Relaxed point defects in InN2Ga (P-4m2)

Each is one defect in a periodic cell, named by the atoms that it adds and removes. Nearby atoms may have rearranged, and its site needn't be the most stable one. Unless it was free, the lattice is the bulk crystal's, which may come from another functional.

One N vacancy (Ga40In40N79, charge +1), loosely relaxed in r2SCAN:
159
Lattice="6.6853 6.6853 0 -6.6853 6.6853 0 0 0 23.9182" pbc="T T T"
In 0 0.064 0.011
In -0.002 3.289 0.004
In 3.341 3.344 0.002
In -3.342 6.679 0.001
In 0.002 6.668 0.003
In 3.342 6.68 0.002
In 3.341 10.027 0.001
In 0 10.052 0.003
N -3.344 5.01 1.33
N -0.002 4.956 1.319
N 3.341 5.012 1.33
N -3.405 8.354 1.343
N 0.001 8.359 1.331
N 3.405 8.354 1.342
N -0.001 11.761 1.321
In -1.615 1.669 2.657
In 1.614 1.67 2.658
In -5.011 5.01 2.659
In -1.677 5.013 2.657
In 1.674 5.015 2.657
In 5.008 5.012 2.658
In -1.692 8.357 2.657
In 1.694 8.356 2.657
N -1.655 3.334 3.969
N 1.653 3.336 3.971
N -5.032 6.69 3.971
N -1.675 6.681 3.975
N 1.673 6.681 3.976
N 5.032 6.69 3.971
N -1.672 10.031 3.976
N 1.674 10.029 3.976
In -0.003 3.346 5.331
In -3.346 6.691 5.308
In -0.002 6.69 5.311
In 3.346 6.692 5.307
In -3.344 10.02 5.307
In 0.001 10.022 5.311
In 3.345 10.019 5.306
In 0 13.364 5.333
N -3.343 5.012 6.632
N 0 5.021 6.647
N 3.343 5.014 6.631
N -3.345 8.356 6.645
N 0 8.356 6.646
N 3.345 8.356 6.644
N 0 11.69 6.647
N 0 1.67 6.652
Ga -1.674 5.016 7.706
Ga 1.674 5.016 7.706
Ga -5.013 8.356 7.712
Ga -1.671 8.356 7.707
Ga 1.671 8.356 7.707
Ga 5.012 8.356 7.712
Ga -1.674 11.695 7.706
Ga 1.673 11.696 7.707
N -1.673 3.345 8.762
N 1.673 3.345 8.763
N -5.013 6.682 8.763
N -1.673 6.685 8.763
N 1.673 6.685 8.764
N 5.012 6.682 8.762
N -1.673 10.027 8.763
N 1.673 10.027 8.764
Ga -3.343 3.343 9.834
Ga 0 3.345 9.832
Ga 3.343 3.343 9.834
Ga -3.343 6.684 9.834
Ga 0 6.685 9.832
Ga 3.343 6.684 9.835
Ga -0.001 10.028 9.832
Ga -0.001 13.368 9.831
N 0 1.671 10.889
N -3.343 5.014 10.894
N 0 5.015 10.892
N 3.342 5.013 10.893
N -3.343 8.356 10.892
N 0 8.356 10.89
N 3.343 8.357 10.891
N 0 11.699 10.892
Ga -1.671 1.672 11.958
Ga 1.67 1.672 11.957
Ga -1.67 5.014 11.959
Ga 1.671 5.014 11.958
Ga 5.014 5.014 11.958
Ga -1.671 8.357 11.957
Ga 1.671 8.357 11.957
Ga 1.671 11.699 11.958
N -1.67 3.342 13.02
N 1.67 3.342 13.019
N -5.015 6.686 13.018
N -1.671 6.686 13.019
N 1.671 6.686 13.018
N 5.015 6.686 13.019
N -1.671 10.027 13.019
N 1.671 10.028 13.019
Ga 0 0.002 14.084
Ga -3.343 3.343 14.082
Ga 0 3.343 14.084
Ga 3.342 3.343 14.082
Ga -3.343 6.686 14.082
Ga 0 6.686 14.083
Ga 3.342 6.686 14.082
Ga 0 10.028 14.083
N -3.343 5.014 15.146
N 0 5.014 15.148
N 3.343 5.015 15.146
N -3.342 8.357 15.147
N 0 8.357 15.149
N 3.342 8.357 15.147
N 0 11.7 15.148
N 0 1.673 15.15
Ga -1.673 1.672 16.209
Ga -5.013 5.014 16.208
Ga -1.672 5.014 16.207
Ga 1.672 5.015 16.206
Ga 5.013 5.016 16.207
Ga -5.012 8.357 16.208
Ga -1.672 8.357 16.209
Ga 1.672 8.357 16.209
N -1.675 3.345 17.268
N 1.674 3.345 17.268
N -5.011 6.685 17.267
N -1.672 6.684 17.268
N 1.671 6.685 17.268
N 5.011 6.685 17.268
N -1.671 10.03 17.268
N 1.672 10.03 17.268
In 0 0.001 18.595
In -3.345 3.349 18.604
In -0.001 3.344 18.595
In 3.344 3.348 18.604
In -3.341 6.682 18.603
In -0.001 6.685 18.601
In 3.34 6.682 18.604
In 0.002 10.029 18.601
N -0.001 1.673 19.932
N 0 5.012 19.94
N -3.336 8.358 19.938
N 0 8.356 19.938
N 3.335 8.358 19.936
N 0.001 11.703 19.941
N -3.343 5.016 19.955
N 3.342 5.016 19.956
In -5.011 8.358 21.245
In 5.009 8.356 21.243
In -1.664 5.012 21.266
In 1.663 5.014 21.267
In -1.667 8.356 21.262
In 1.667 8.358 21.262
In -1.663 11.703 21.268
In 1.664 11.703 21.268
N -1.664 3.327 22.607
N 1.661 3.328 22.608
N -5.024 6.703 22.61
N -1.671 6.684 22.603
N 1.673 6.686 22.603
N 5.024 6.703 22.61
N -1.674 10.03 22.603
N 1.672 10.03 22.603

One Ga vacancy (Ga39In40N80, charge -3), loosely relaxed in r2SCAN:
159
Lattice="6.6853 6.6853 0 -6.6853 6.6853 0 0 0 23.9182" pbc="T T T"
In 0 0 -0.002
In -3.342 3.344 -0.001
In -0.001 3.345 -0.002
In 3.344 3.345 -0.002
In -3.34 6.685 -0.002
In 0.001 6.686 -0.001
In 3.344 6.686 -0.001
In -0.001 10.029 -0.001
N -0.002 1.672 1.33
N -3.341 5.015 1.334
N 0 5.015 1.334
N 3.344 5.015 1.334
N -3.34 8.358 1.33
N -0.001 8.358 1.332
N 3.343 8.357 1.331
N 0 11.7 1.334
In -1.671 1.672 2.672
In 1.672 1.672 2.667
In -5.013 5.014 2.674
In -1.671 5.014 2.675
In 1.672 5.015 2.673
In 5.015 5.014 2.675
In -1.671 8.357 2.672
In 1.671 8.357 2.671
N -1.669 3.341 3.996
N 1.672 3.341 3.99
N -5.014 6.689 3.99
N -1.672 6.687 3.995
N 1.671 6.688 3.993
N 5.015 6.687 3.996
N -1.672 10.027 3.995
N 1.672 10.026 3.994
In 0.003 0.006 5.343
In -3.341 3.344 5.344
In 0.004 3.339 5.343
In -3.345 6.691 5.342
In 0 6.686 5.343
In 3.342 6.686 5.343
In -3.345 10.023 5.342
In 0.001 10.029 5.343
N 0.004 1.672 6.666
N -3.348 5.018 6.652
N 0.005 5.012 6.652
N 3.337 5.011 6.651
N -3.346 8.357 6.665
N -0.003 8.357 6.659
N 3.345 8.357 6.659
N 0.005 11.703 6.651
Ga -5.014 5.028 7.737
Ga -1.671 5.015 7.726
Ga 1.672 5.002 7.737
Ga 5.014 5.015 7.726
Ga 1.671 8.357 7.728
Ga -1.663 1.673 7.752
Ga 1.672 1.672 7.757
Ga -1.68 8.358 7.752
N 1.672 3.346 8.785
N -1.678 3.358 8.754
N -5.014 6.684 8.785
N -1.665 6.673 8.756
N 1.671 6.683 8.761
N 5.008 6.672 8.754
N -1.665 10.042 8.755
N 1.671 10.032 8.761
Ga -3.337 3.345 9.84
Ga -0.005 6.684 9.84
Ga 3.349 6.684 9.839
Ga -0.005 10.031 9.84
Ga 0.015 0.041 9.902
Ga 0.015 3.304 9.902
Ga -3.358 6.724 9.901
Ga -3.358 9.991 9.901
N -0.172 1.672 10.821
N -3.17 8.358 10.822
N -3.342 5.004 10.891
N 0 5.026 10.891
N 3.344 5.026 10.892
N 0.033 8.357 10.883
N 3.309 8.357 10.882
N -0.001 11.689 10.891
Ga -1.658 8.358 11.938
Ga 5.003 8.358 11.935
Ga -1.671 5.015 11.958
Ga 1.672 5.028 11.981
Ga 5.015 5.015 11.959
Ga 1.672 8.357 11.957
Ga 1.672 11.686 11.981
N -1.681 3.344 13.024
N -1.66 6.686 13.025
N 1.672 6.721 13.033
N 5.004 6.685 13.024
N -1.66 10.03 13.025
N 1.672 9.993 13.033
N 1.672 3.51 13.086
N -5.012 6.514 13.089
Ga 0.041 3.328 14.013
Ga 3.303 3.328 14.014
Ga -6.643 6.701 14.013
Ga -3.383 6.7 14.014
Ga -3.34 3.348 14.077
Ga -0.001 6.681 14.077
Ga 3.345 6.681 14.077
Ga -0.002 10.034 14.078
N -0.001 1.672 15.13
N -3.34 8.357 15.13
N -3.328 5.006 15.162
N -0.012 5.022 15.16
N 3.357 5.023 15.16
N -0.003 8.357 15.156
N 3.347 8.357 15.156
N -0.013 11.693 15.161
Ga -1.657 1.673 16.179
Ga 1.672 1.672 16.16
Ga -5.013 5.021 16.165
Ga -1.67 5.015 16.189
Ga 1.672 5.008 16.165
Ga 5.014 5.016 16.189
Ga -1.684 8.358 16.179
Ga 1.672 8.358 16.188
N -1.666 3.338 17.265
N 1.672 3.34 17.25
N -5.013 6.69 17.25
N -1.674 6.693 17.265
N 1.672 6.685 17.258
N 5.018 6.693 17.265
N -1.675 10.023 17.265
N 1.672 10.03 17.258
In -3.341 3.344 18.573
In 0.006 3.342 18.573
In 3.338 3.342 18.573
In -6.68 6.689 18.573
In -3.347 6.69 18.573
In 0 6.688 18.572
In 3.343 6.688 18.572
In -0.001 10.029 18.572
N 0.004 1.673 19.927
N -3.344 5.016 19.922
N 0.001 5.016 19.922
N 3.341 5.016 19.922
N -3.345 8.358 19.927
N 0.002 8.358 19.924
N 3.342 8.359 19.924
N 0.002 11.701 19.922
In -1.67 1.673 21.241
In 1.672 1.673 21.248
In -5.014 5.014 21.244
In -1.671 5.016 21.24
In 1.671 5.016 21.243
In 5.014 5.016 21.24
In -1.671 8.358 21.242
In 1.672 8.358 21.244
N -1.672 3.345 22.584
N 1.671 3.347 22.587
N -5.013 6.685 22.587
N -1.669 6.686 22.584
N 1.672 6.687 22.587
N 5.014 6.686 22.583
N -1.671 10.031 22.583
N 1.671 10.03 22.587

One Ga vacancy (Ga39In40N80, charge -1, atomic moments summing to 1.4 μB), loosely relaxed in r2SCAN:
159
Lattice="6.6853 6.6853 0 -6.6853 6.6853 0 0 0 23.9182" pbc="T T T"
In 0.001 0.002 -0.002
In -3.344 3.345 0.002
In -0.001 3.345 0.001
In 3.341 3.344 0.002
In -3.342 6.687 0.001
In 0.001 6.687 0
In 3.343 6.687 0
In -0.001 10.03 0.001
N -0.001 1.672 1.324
N -3.344 5.016 1.327
N 0 5.017 1.326
N 3.343 5.016 1.327
N -3.344 8.358 1.327
N 0 8.357 1.326
N 3.344 8.358 1.327
N -0.001 11.703 1.324
In -1.67 1.669 2.668
In 1.669 1.669 2.667
In -5.017 5.019 2.668
In -1.672 5.015 2.667
In 1.671 5.015 2.667
In 5.016 5.019 2.668
In -1.671 8.358 2.667
In 1.671 8.358 2.667
N -1.666 3.342 3.985
N 1.666 3.342 3.985
N -5.02 6.687 3.996
N -1.678 6.686 3.99
N 1.677 6.686 3.99
N 5.02 6.687 3.995
N -1.666 10.031 3.985
N 1.666 10.031 3.985
In -3.343 3.343 5.324
In -0.001 3.33 5.336
In 3.343 3.344 5.324
In -3.35 6.686 5.343
In 0 6.687 5.323
In 3.349 6.687 5.343
In 0 10.043 5.336
In -0.001 0.002 5.353
N 0 5.013 6.65
N 0 1.674 6.677
N -3.342 5.004 6.65
N 3.342 5.004 6.65
N -3.342 8.369 6.65
N 0 8.36 6.65
N 3.342 8.369 6.651
N 0 11.7 6.676
Ga -1.678 5.017 7.703
Ga 1.678 5.017 7.703
Ga -1.678 8.356 7.704
Ga 1.677 8.356 7.704
Ga -5.027 5.056 7.76
Ga 5.028 5.056 7.76
Ga -5.027 8.318 7.76
Ga 5.027 8.317 7.76
N -4.868 6.687 8.736
N 4.868 6.686 8.736
N -1.673 3.35 8.768
N 1.672 3.35 8.768
N -1.641 6.686 8.765
N 1.64 6.686 8.765
N -1.673 10.023 8.768
N 1.672 10.023 8.768
Ga -3.343 3.343 9.826
Ga 3.342 3.344 9.826
Ga 0 3.395 9.805
Ga -3.321 6.687 9.815
Ga 0 6.686 9.823
Ga 3.32 6.686 9.815
Ga 0 9.977 9.805
N -3.322 5.012 10.899
N 0 5.04 10.911
N 3.321 5.012 10.899
N 0 8.333 10.911
N -3.322 8.361 10.899
N 3.321 8.36 10.899
N 0 1.902 11.035
N 0 11.47 11.036
Ga -4.988 5.03 11.932
Ga 4.988 5.03 11.932
Ga -4.989 8.342 11.932
Ga 4.988 8.342 11.932
Ga -1.669 5.015 11.958
Ga 1.668 5.015 11.958
Ga -1.669 8.358 11.958
Ga 1.669 8.358 11.958
N -1.673 3.345 13.027
N 1.673 3.345 13.027
N -5.012 6.686 13.011
N -1.672 6.686 13.03
N 1.671 6.686 13.03
N 5.011 6.686 13.011
N -1.673 10.027 13.027
N 1.673 10.028 13.027
Ga 0 0.001 14.061
Ga -3.343 3.344 14.074
Ga 0 3.34 14.072
Ga 3.342 3.343 14.074
Ga -3.346 6.686 14.073
Ga 0 6.686 14.078
Ga 3.346 6.686 14.073
Ga 0 10.032 14.072
N 0 1.668 15.136
N -3.344 5.016 15.142
N 0 5.014 15.144
N 3.344 5.016 15.141
N -3.344 8.356 15.141
N 0 8.358 15.144
N 3.343 8.356 15.141
N 0 11.704 15.137
Ga -1.669 1.671 16.193
Ga 1.669 1.671 16.194
Ga -5.017 5.016 16.194
Ga -1.673 5.015 16.195
Ga 1.673 5.015 16.195
Ga 5.016 5.016 16.194
Ga -1.673 8.358 16.195
Ga 1.672 8.358 16.195
N -1.671 3.343 17.25
N 1.671 3.343 17.251
N -5.015 6.686 17.251
N -1.671 6.686 17.252
N 1.671 6.687 17.252
N 5.015 6.687 17.251
N -1.671 10.03 17.251
N 1.671 10.03 17.251
In 0 0 18.59
In -3.343 3.345 18.588
In 0 3.345 18.589
In 3.343 3.345 18.587
In -3.343 6.686 18.588
In 0 6.687 18.59
In 3.343 6.684 18.588
In 0 10.03 18.589
N 0 1.673 19.919
N -3.342 5.015 19.92
N 0 5.016 19.92
N 3.342 5.014 19.92
N -3.343 8.359 19.918
N 0 8.359 19.92
N 3.343 8.358 19.918
N 0 11.7 19.921
In -1.671 1.673 21.253
In 1.671 1.673 21.253
In -5.013 5.015 21.253
In -1.672 5.016 21.253
In 1.671 5.015 21.253
In 5.014 5.015 21.253
In -1.672 8.358 21.252
In 1.672 8.358 21.252
N -1.673 3.344 22.581
N 1.67 3.344 22.581
N -5.012 6.687 22.58
N -1.671 6.687 22.581
N 1.672 6.687 22.58
N 5.014 6.687 22.58
N -1.673 10.029 22.581
N 1.671 10.029 22.581

One Ga vacancy (Ga39In40N80, charge -2, atomic moments summing to 0.7 μB), loosely relaxed in r2SCAN:
159
Lattice="6.6853 6.6853 0 -6.6853 6.6853 0 0 0 23.9182" pbc="T T T"
In 0.001 0.002 0.001
In -3.344 3.344 0.004
In -0.001 3.344 0.003
In 3.342 3.344 0.004
In -3.342 6.687 0.003
In 0.001 6.687 0.002
In 3.343 6.686 0.003
In -0.001 10.03 0.003
N 0 1.671 1.327
N -3.344 5.016 1.33
N 0 5.017 1.328
N 3.344 5.016 1.33
N -3.344 8.357 1.33
N 0 8.357 1.328
N 3.344 8.357 1.33
N 0 11.703 1.327
In -1.669 1.668 2.675
In 1.669 1.668 2.675
In -5.016 5.019 2.676
In -1.671 5.015 2.674
In 1.672 5.016 2.674
In 5.016 5.02 2.675
In -1.672 8.358 2.674
In 1.671 8.357 2.674
N -1.666 3.342 3.987
N 1.666 3.342 3.987
N -5.02 6.687 3.999
N -1.678 6.687 3.992
N 1.678 6.686 3.992
N 5.021 6.687 3.999
N -1.666 10.031 3.987
N 1.666 10.031 3.987
In -3.343 3.344 5.333
In 0 3.333 5.345
In 3.342 3.344 5.333
In 0 6.687 5.332
In 0 10.04 5.346
In 0.001 0.002 5.365
In -3.349 6.687 5.353
In 3.349 6.687 5.353
N -3.339 8.369 6.65
N 0 1.677 6.678
N -3.34 5.004 6.65
N 0 5.015 6.65
N 3.34 5.005 6.65
N 0 8.358 6.65
N 3.34 8.369 6.65
N 0 11.698 6.677
Ga -1.676 5.016 7.717
Ga 1.676 5.016 7.717
Ga -1.676 8.358 7.718
Ga 1.676 8.358 7.717
Ga -5.03 5.037 7.773
Ga 5.03 5.036 7.772
Ga -5.029 8.337 7.772
Ga 5.029 8.338 7.772
N -4.825 6.687 8.693
N 4.824 6.687 8.693
N -1.674 3.359 8.773
N 1.673 3.359 8.773
N -1.639 6.687 8.765
N 1.639 6.687 8.764
N -1.674 10.014 8.773
N 1.673 10.014 8.773
Ga -3.343 3.344 9.84
Ga 3.342 3.344 9.84
Ga -3.316 6.687 9.833
Ga 0 6.686 9.841
Ga 3.315 6.686 9.834
Ga 0 3.365 9.852
Ga 0 10.009 9.853
N -3.332 5.014 10.906
N 0 5.047 10.912
N 3.331 5.013 10.906
N 0 8.325 10.912
N -3.331 8.359 10.906
N 3.33 8.359 10.906
N 0 1.838 10.959
N -0.001 11.538 10.956
Ga -1.637 1.656 11.899
Ga 1.636 1.656 11.899
Ga -1.635 11.716 11.898
Ga 1.635 11.717 11.897
Ga -1.672 5.009 11.959
Ga 1.671 5.009 11.959
Ga -1.671 8.364 11.959
Ga 1.671 8.364 11.959
N -1.682 3.346 13.035
N 1.682 3.346 13.035
N -5.012 6.686 13.009
N -1.674 6.686 13.032
N 1.674 6.686 13.032
N 5.012 6.686 13.009
N -1.682 10.026 13.035
N 1.682 10.026 13.035
Ga 0 0.001 14.041
Ga 0 3.336 14.049
Ga 0 10.036 14.049
Ga -3.343 3.343 14.067
Ga 3.343 3.343 14.067
Ga -3.354 6.686 14.059
Ga 0 6.686 14.069
Ga 3.354 6.686 14.059
N 0 1.668 15.138
N -3.346 5.019 15.149
N 0 5.013 15.143
N 3.345 5.019 15.148
N -3.346 8.353 15.148
N 0 8.359 15.143
N 3.345 8.353 15.148
N 0 11.704 15.138
Ga -1.668 1.67 16.184
Ga 1.668 1.67 16.184
Ga -1.672 5.015 16.184
Ga 1.672 5.015 16.184
Ga 5.017 5.016 16.184
Ga -1.672 8.358 16.184
Ga 1.672 8.358 16.184
Ga 1.667 11.702 16.184
N -1.67 3.343 17.253
N 1.67 3.343 17.253
N -5.017 6.686 17.257
N -1.67 6.686 17.255
N 1.669 6.686 17.255
N 5.016 6.686 17.256
N -1.67 10.029 17.253
N 1.67 10.029 17.253
In 0 0 18.586
In -3.343 3.344 18.579
In 0 3.344 18.582
In 3.342 3.344 18.579
In -3.343 6.687 18.58
In 0 6.686 18.583
In 3.343 6.686 18.58
In 0 10.028 18.582
N 0 1.673 19.923
N -3.342 5.015 19.92
N 0 5.015 19.923
N 3.342 5.014 19.921
N -3.343 8.359 19.92
N 0 8.358 19.923
N 3.342 8.358 19.92
N 0 11.699 19.924
In -1.673 1.673 21.251
In 1.672 1.673 21.251
In -5.013 5.015 21.251
In -1.672 5.015 21.251
In 1.672 5.015 21.251
In 5.013 5.015 21.251
In -1.672 8.358 21.251
In 1.672 8.358 21.251
N -1.673 3.344 22.584
N 1.671 3.344 22.584
N -5.013 6.687 22.583
N -1.671 6.687 22.583
N 1.673 6.686 22.583
N 5.014 6.687 22.583
N -1.673 10.029 22.584
N 1.671 10.029 22.584

One In vacancy (Ga40In39N80, charge -3), relaxed in r2SCAN:
159
Lattice="6.6853 6.6853 0 -6.6853 6.6853 0 0 0 23.9182" pbc="T T T"
In 0.011 0.022 0.019
In 0.009 3.324 0.018
In -3.352 6.706 0.018
In -0.015 6.706 0.033
In 3.357 6.704 0.032
In -3.355 10.006 0.019
In -0.016 10.01 0.033
In 3.356 10.008 0.032
N 0.022 1.673 1.252
N -3.344 5.006 1.324
N 0.001 5.022 1.324
N 3.341 5.021 1.324
N -3.368 8.356 1.253
N 0.001 11.693 1.324
N -0.037 8.358 1.37
N 3.379 8.356 1.369
In -1.505 1.672 2.652
In 1.671 4.862 2.675
In -1.672 5.014 2.663
In 5.014 5.014 2.664
In -5.014 5.165 2.676
In -1.84 8.356 2.651
In 1.671 8.356 2.658
N -1.673 3.341 4.005
N -1.67 6.687 4.004
N 1.671 6.664 3.961
N 5.011 6.688 4.004
N -1.669 10.025 4.003
N 1.671 10.049 3.961
N 1.672 3.342 4.066
N -5.014 6.684 4.067
In 0.03 3.337 5.302
In 3.313 3.337 5.302
In -3.36 3.359 5.292
In -6.657 6.691 5.301
In -3.372 6.692 5.302
In 0.016 6.669 5.291
In 3.326 6.669 5.291
In 0.016 10.044 5.291
N -0.013 1.671 6.695
N -3.33 5.004 6.696
N -0.012 5.024 6.696
N 3.354 5.024 6.696
N -3.33 8.357 6.696
N 0.002 8.356 6.661
N 3.341 8.356 6.662
N -0.012 11.689 6.696
Ga 1.671 1.671 7.697
Ga -1.671 5.014 7.714
Ga 1.671 5.017 7.695
Ga 5.014 5.014 7.713
Ga -1.666 8.357 7.701
Ga 1.671 8.357 7.691
Ga 5.009 8.356 7.701
Ga 1.671 11.696 7.695
N -1.672 3.338 8.804
N 1.671 3.345 8.793
N -5.014 6.684 8.793
N -1.671 6.691 8.804
N 1.671 6.691 8.793
N 5.013 6.69 8.804
N -1.671 10.024 8.804
N 1.671 10.023 8.793
Ga 0.001 0.002 9.828
Ga 0.001 3.342 9.828
Ga 3.341 3.342 9.827
Ga -3.344 6.687 9.827
Ga 0.002 6.687 9.828
Ga 3.341 6.687 9.828
Ga 0.001 10.027 9.828
Ga 3.341 10.027 9.827
N 0.002 1.672 10.914
N -3.344 5.014 10.911
N 0.001 5.015 10.911
N 3.342 5.015 10.91
N -3.345 8.357 10.914
N 0.001 8.358 10.913
N 3.342 8.357 10.913
N 0.001 11.699 10.911
Ga -1.671 1.672 11.954
Ga 1.671 1.672 11.957
Ga -5.014 5.015 11.954
Ga -1.671 5.015 11.952
Ga 1.671 5.014 11.954
Ga 5.014 5.015 11.952
Ga -1.672 8.358 11.954
Ga 1.671 8.358 11.954
N -1.671 3.344 13.023
N 1.671 3.344 13.025
N -5.014 6.685 13.025
N -1.672 6.686 13.023
N 1.671 6.686 13.024
N 5.014 6.686 13.023
N -1.672 10.029 13.023
N 1.671 10.029 13.024
Ga -0.001 0 14.08
Ga -3.342 3.344 14.079
Ga -0.001 3.344 14.079
Ga 3.343 3.344 14.079
Ga -3.342 6.686 14.079
Ga 0 6.686 14.079
Ga 3.343 6.686 14.079
Ga 0 10.029 14.079
N -0.001 1.672 15.135
N -3.342 5.015 15.137
N -0.001 5.015 15.137
N 3.343 5.015 15.137
N -3.342 8.358 15.135
N -0.001 8.358 15.135
N 3.343 8.357 15.135
N -0.001 11.7 15.137
Ga -1.671 1.672 16.204
Ga 1.671 1.672 16.202
Ga -5.014 5.015 16.204
Ga -1.671 5.015 16.206
Ga 1.671 5.015 16.204
Ga 5.014 5.015 16.206
Ga -1.672 8.358 16.204
Ga 1.671 8.358 16.202
N -1.671 3.343 17.244
N 1.671 3.342 17.242
N -5.014 6.688 17.242
N -1.672 6.688 17.244
N 1.671 6.687 17.24
N 5.014 6.687 17.244
N -1.672 10.028 17.244
N 1.671 10.028 17.241
In 0.001 0.002 18.601
In 0.001 3.342 18.602
In 3.341 3.343 18.602
In -3.344 6.688 18.601
In 0.002 6.691 18.599
In 3.341 6.691 18.599
In 0.001 10.024 18.599
In 3.341 10.024 18.599
N -0.004 1.672 19.914
N -3.348 5.012 19.901
N 0.004 5.018 19.901
N 3.338 5.018 19.902
N -3.339 8.358 19.914
N 0.005 8.358 19.915
N 3.337 8.358 19.915
N 0.004 11.697 19.902
In 1.671 1.672 21.273
In -1.672 5.015 21.255
In 1.671 5.036 21.266
In 5.013 5.014 21.256
In -1.667 8.358 21.278
In 1.671 8.357 21.281
In 5.01 8.358 21.278
In 1.67 11.679 21.267
N -1.682 3.357 22.56
N 1.67 3.365 22.551
N -5.014 6.665 22.55
N -1.662 6.673 22.56
N 1.671 6.693 22.596
N 5.005 6.673 22.56
N -1.663 10.042 22.561
N 1.67 10.022 22.596

One In vacancy (Ga40In39N80, charge -2, atomic moments summing to 0.7 μB), loosely relaxed in r2SCAN:
159
Lattice="6.6853 6.6853 0 -6.6853 6.6853 0 0 0 23.9182" pbc="T T T"
In 0.01 0.042 0.016
In 0.009 3.303 0.015
In -3.352 6.727 0.016
In -0.015 6.704 0.026
In 3.357 6.703 0.025
In -3.353 9.986 0.017
In -0.015 10.011 0.026
In 3.356 10.01 0.026
N 0.052 1.673 1.282
N -3.339 5.016 1.321
N -0.005 5.013 1.32
N 3.347 5.012 1.32
N -3.399 8.357 1.284
N -0.004 11.702 1.321
N -0.037 8.357 1.373
N 3.378 8.356 1.373
In -1.508 1.672 2.637
In 1.671 4.848 2.63
In -5.014 5.181 2.632
In -1.836 8.356 2.636
In 1.67 8.357 2.649
In -1.672 5.014 2.657
In 5.014 5.013 2.657
N -1.67 3.339 4
N 1.671 6.632 3.954
N -1.673 6.688 3.999
N 5.015 6.688 4
N -1.673 10.024 3.999
N 1.671 10.081 3.954
N 1.671 3.37 4.108
N -5.014 6.659 4.108
In -0.008 0.01 5.329
In -0.009 3.331 5.33
In -3.355 3.355 5.29
In -3.335 6.696 5.33
In 0.011 6.672 5.29
In 3.331 6.673 5.29
In -3.333 10.017 5.33
In 0.011 10.041 5.29
N -0.015 1.671 6.702
N -3.334 5.005 6.686
N -0.008 5.023 6.686
N 3.351 5.023 6.686
N -3.328 8.356 6.702
N 0.006 8.356 6.654
N 3.337 8.357 6.655
N -0.009 11.69 6.686
Ga 1.671 1.671 7.711
Ga -1.671 5.014 7.72
Ga 1.671 5.016 7.705
Ga 5.014 5.014 7.72
Ga -1.659 8.357 7.714
Ga 1.671 8.357 7.699
Ga 5.001 8.357 7.714
Ga 1.671 11.697 7.704
N -1.675 3.34 8.797
N 1.671 3.345 8.79
N -5.014 6.684 8.79
N -1.668 6.688 8.797
N 1.671 6.689 8.786
N 5.01 6.688 8.797
N -1.668 10.025 8.797
N 1.671 10.025 8.787
Ga 0 0.001 9.834
Ga 0 3.342 9.834
Ga 3.342 3.342 9.834
Ga -3.343 6.687 9.833
Ga 0.003 6.686 9.835
Ga 3.34 6.686 9.835
Ga 0.003 10.029 9.835
Ga 3.34 10.029 9.835
N 0.001 1.672 10.907
N -3.344 5.015 10.906
N 0.001 5.014 10.906
N 3.342 5.014 10.906
N -3.344 8.357 10.907
N 0.001 8.358 10.907
N 3.342 8.357 10.907
N 0.001 11.7 10.906
Ga -1.672 1.672 11.956
Ga 1.671 1.672 11.958
Ga -5.014 5.016 11.957
Ga -1.671 5.015 11.955
Ga 1.671 5.014 11.957
Ga 5.014 5.015 11.955
Ga -1.671 8.358 11.956
Ga 1.671 8.358 11.958
N -1.672 3.344 13.017
N 1.671 3.344 13.021
N -5.014 6.686 13.021
N -1.671 6.686 13.018
N 1.671 6.686 13.019
N 5.014 6.686 13.018
N -1.671 10.029 13.018
N 1.671 10.03 13.019
Ga -0.001 0.001 14.079
Ga -3.342 3.344 14.079
Ga -0.001 3.344 14.079
Ga 3.343 3.344 14.079
Ga -3.342 6.686 14.079
Ga 0 6.686 14.079
Ga 3.343 6.686 14.079
Ga 0 10.029 14.078
N 0 1.672 15.132
N -3.342 5.015 15.133
N -0.001 5.015 15.133
N 3.343 5.015 15.133
N -3.343 8.358 15.132
N -0.001 8.358 15.132
N 3.343 8.358 15.132
N -0.001 11.7 15.133
Ga -1.671 1.672 16.201
Ga 1.671 1.673 16.2
Ga -5.014 5.015 16.201
Ga -1.672 5.015 16.203
Ga 1.671 5.015 16.201
Ga 5.014 5.015 16.203
Ga -1.672 8.358 16.201
Ga 1.671 8.358 16.199
N -1.671 3.343 17.243
N 1.671 3.343 17.24
N -5.014 6.688 17.24
N -1.672 6.687 17.242
N 1.671 6.687 17.24
N 5.015 6.687 17.242
N -1.672 10.028 17.242
N 1.671 10.028 17.24
In 0.001 0.002 18.599
In 0.001 3.343 18.599
In 3.342 3.342 18.599
In -3.344 6.687 18.599
In 0 6.689 18.596
In 3.342 6.69 18.596
In 0.001 10.025 18.596
In 3.342 10.026 18.596
N -0.003 1.672 19.916
N -3.347 5.012 19.906
N 0.003 5.018 19.906
N 3.338 5.018 19.906
N -3.339 8.357 19.916
N 0.006 8.357 19.917
N 3.338 8.358 19.917
N 0.002 11.697 19.906
In 1.671 1.672 21.27
In -1.672 5.015 21.257
In 1.67 5.03 21.266
In 5.012 5.014 21.256
In -1.667 8.358 21.273
In 1.672 8.358 21.279
In 5.01 8.358 21.273
In 1.67 11.684 21.265
N -1.68 3.354 22.567
N 1.671 3.361 22.559
N -5.014 6.668 22.559
N -1.665 6.676 22.568
N 1.671 6.691 22.6
N 5.007 6.675 22.567
N -1.665 10.04 22.568
N 1.671 10.024 22.601
